Relaxed surfaces of AlFe3Pt4 (P4/mmm)

Miller indices refer to the conventional cell with roughly a = 3.9 Å, c = 7.3 Å. A slab's termination, or an adsorbate's site, needn't be the most stable one. Unless it was free, the lattice is the bulk crystal's, which may come from another functional.

A (112) slab (5 Al, 15 Fe and 20 Pt atoms, net moment 56 μB), relaxed in r2SCAN:
40
Lattice="5.5502 0 0 0 9.1635 0 0 0 23.1081" pbc="T T F"
Fe 0 8.08 7.019
Fe 0 3.422 7.09
Fe 2.775 3.443 7.063
Al 2.775 8.066 7.067
Pt 1.38 5.794 7.151
Pt 4.171 5.794 7.151
Pt 1.39 1.144 7.316
Pt 4.16 1.144 7.316
Pt 1.389 3.496 9.33
Pt 4.162 3.496 9.33
Al 0 5.775 9.258
Fe 2.775 5.778 9.258
Pt 1.381 8.06 9.271
Pt 4.169 8.06 9.271
Fe 0 1.169 9.497
Fe 2.775 1.165 9.529
Pt 1.387 6.344 11.439
Pt 4.163 6.344 11.439
Fe 0 4.121 11.554
Al 2.775 4.121 11.554
Fe 0 8.703 11.554
Fe 2.775 8.703 11.554
Pt 1.387 1.898 11.67
Pt 4.163 1.898 11.67
Fe 0 7.073 13.612
Fe 2.775 7.077 13.579
Pt 1.381 0.182 13.837
Pt 4.169 0.182 13.837
Pt 1.389 4.746 13.778
Pt 4.162 4.746 13.778
Al 0 2.467 13.85
Fe 2.775 2.464 13.85
Pt 1.39 7.098 15.792
Pt 4.16 7.098 15.792
Al 2.775 0.176 16.042
Pt 1.38 2.448 15.957
Pt 4.171 2.448 15.957
Fe 0 4.82 16.018
Fe 2.775 4.799 16.046
Fe 0 0.162 16.089

A (113) slab (12 Al, 36 Fe and 48 Pt atoms, net moment 133.5 μB), relaxed in r2SCAN:
96
Lattice="5.5502 0 0 0 22.1337 0 0 0 25.1903" pbc="T T F"
Fe 0 20.869 7.278
Al 0 9.638 7.396
Pt 1.404 11.646 7.819
Pt 4.146 11.646 7.819
Pt 1.414 0.666 7.951
Pt 4.137 0.666 7.951
Fe 2.775 2.857 8.045
Fe 0 13.788 8.022
Fe 0 2.781 8.106
Fe 2.775 13.814 8.051
Pt 1.394 15.984 8.543
Pt 4.156 15.984 8.543
Pt 1.372 4.985 8.568
Pt 4.178 4.985 8.568
Fe 0 7.178 8.629
Fe 2.775 18.13 8.746
Al 0 18.118 8.814
Al 2.775 7.095 8.859
Pt 1.4 20.214 9.252
Pt 4.15 20.214 9.252
Pt 1.414 9.184 9.392
Pt 4.136 9.184 9.392
Fe 0 11.354 9.997
Fe 2.775 11.357 9.973
Fe 0 0.214 10.06
Fe 2.775 0.18 10.1
Pt 1.386 13.638 10.328
Pt 4.165 13.638 10.328
Pt 1.395 2.547 10.351
Pt 4.156 2.547 10.351
Al 0 4.805 10.692
Fe 2.775 4.81 10.699
Fe 0 15.897 10.676
Al 2.775 15.898 10.669
Pt 1.378 7.012 11.124
Pt 4.173 7.012 11.124
Pt 1.395 18.12 11.115
Pt 4.155 18.12 11.115
Fe 0 9.259 11.741
Fe 0 20.363 11.664
Fe 2.775 20.361 11.692
Fe 2.775 9.252 11.758
Pt 1.385 0.499 12.304
Pt 4.165 0.499 12.304
Pt 1.389 11.572 12.254
Pt 4.162 11.572 12.254
Fe 0 2.714 12.603
Al 2.775 2.716 12.61
Al 0 13.784 12.58
Fe 2.775 13.786 12.588
Pt 1.387 4.928 12.936
Pt 4.164 4.928 12.936
Pt 1.39 16 12.887
Pt 4.16 16 12.887
Fe 0 7.248 13.432
Fe 2.775 7.24 13.45
Fe 0 18.273 13.498
Fe 2.775 18.27 13.526
Pt 1.398 9.488 14.066
Pt 4.153 9.488 14.066
Pt 1.38 20.513 14.075
Pt 4.17 20.513 14.075
Al 0 0.601 14.521
Fe 2.775 0.603 14.514
Fe 0 11.689 14.492
Al 2.775 11.695 14.498
Pt 1.38 13.952 14.839
Pt 4.17 13.952 14.839
Pt 1.39 2.861 14.862
Pt 4.161 2.861 14.862
Fe 0 16.32 15.09
Fe 2.775 16.285 15.131
Fe 0 5.143 15.217
Fe 2.775 5.145 15.194
Pt 1.361 7.316 15.799
Pt 4.189 7.316 15.799
Pt 1.375 18.419 15.939
Pt 4.175 18.419 15.939
Al 0 9.405 16.331
Fe 0 20.504 16.444
Al 2.775 20.515 16.376
Pt 1.381 0.515 16.647
Pt 4.169 0.515 16.647
Fe 2.775 9.322 16.562
Pt 1.403 11.515 16.622
Pt 4.147 11.515 16.622
Fe 0 2.685 17.139
Fe 0 13.642 17.145
Fe 2.775 13.718 17.085
Fe 2.775 2.711 17.169
Pt 1.362 15.834 17.239
Pt 4.189 15.834 17.239
Pt 1.371 4.853 17.372
Pt 4.179 4.853 17.372
Al 2.775 6.861 17.794
Fe 2.775 17.764 17.912

A (100) slab (3 Al, 9 Fe and 12 Pt atoms, net moment 32.2 μB), relaxed in r2SCAN with the first 8 atoms held:
24
Lattice="3.9246 0 0 0 7.2914 0 0 0 24.0314" pbc="T T F"
Al 0 0 11.035
Pt 1.962 1.777 11.035
Fe 0 3.646 11.035
Pt 1.962 5.514 11.035
Fe 1.962 0 12.997
Pt 0 1.777 12.997
Fe 1.962 3.646 12.997
Pt 0 5.514 12.997
Al 0 0 6.953
Pt 1.962 1.684 7.148
Pt 1.962 5.608 7.148
Fe 0 3.646 7.263
Fe 1.962 3.646 8.985
Fe 1.962 0 9.052
Pt 0 1.767 9.093
Pt 0 5.524 9.093
Al 0 0 15.012
Pt 1.962 1.737 14.952
Fe 0 3.646 14.973
Pt 1.962 5.555 14.952
Pt 0 1.751 16.845
Pt 0 5.54 16.845
Fe 1.962 3.646 16.857
Fe 1.962 0 17.113

A (111) slab (8 Al, 24 Fe and 32 Pt atoms, net moment 88.4 μB), relaxed in r2SCAN with the first 28 atoms held:
64
Lattice="8.2805 0 0 -3.7201 10.4584 0 0 0 24.5944" pbc="T T F"
Pt -0.295 1.368 10.336
Pt -1.225 3.982 10.336
Pt -2.155 6.597 10.336
Pt -3.085 9.212 10.336
Fe 5.49 1.953 11
Al 4.56 4.568 11
Fe 3.63 7.182 11
Al 2.7 9.797 11
Pt 2.996 2.538 11.665
Pt 2.066 5.153 11.665
Pt 1.136 7.768 11.665
Pt 0.206 10.382 11.665
Fe 1.35 0.48 12.297
Fe 0.42 3.095 12.297
Fe -0.51 5.709 12.297
Fe -1.44 8.324 12.297
Pt 7.055 1.037 12.929
Pt 6.125 3.651 12.929
Pt 5.195 6.266 12.929
Pt 4.265 8.881 12.929
Al 4.56 1.622 13.594
Fe 3.63 4.237 13.594
Al 2.7 6.851 13.594
Fe 1.77 9.466 13.594
Pt 2.066 2.207 14.259
Pt 1.136 4.822 14.259
Pt 0.206 7.437 14.259
Pt -0.724 10.051 14.259
Fe 3.191 1.133 7.453
Fe 1.331 6.363 7.453
Pt 0.747 1.774 7.796
Pt -0.161 4.324 7.797
Pt -1.113 7.003 7.796
Pt -2.021 9.553 7.797
Al 6.531 2.323 8.287
Fe 5.66 4.958 8.26
Al 4.671 7.552 8.287
Fe 3.8 10.188 8.26
Pt 5.089 0.326 9
Pt 4.151 2.959 9
Pt 3.229 5.555 9
Pt 2.291 8.189 9
Fe 1.497 3.478 9.627
Fe -0.364 8.708 9.627
Fe 2.352 0.837 9.679
Fe 0.492 6.066 9.679
Fe -0.596 2.734 14.895
Fe -2.456 7.964 14.895
Fe 0.245 0.086 15.055
Fe -1.615 5.315 15.055
Pt 5.89 0.626 15.577
Pt 4.962 3.232 15.577
Pt 4.03 5.855 15.577
Pt 3.102 8.461 15.577
Fe 3.508 1.247 16.348
Al 2.564 3.858 16.31
Fe 1.647 6.476 16.348
Al 0.704 9.087 16.31
Pt 1.047 1.854 16.776
Pt 0.121 4.453 16.777
Pt -0.814 7.083 16.776
Pt -1.74 9.682 16.777
Fe 6.852 2.437 17.139
Fe 4.992 7.666 17.139
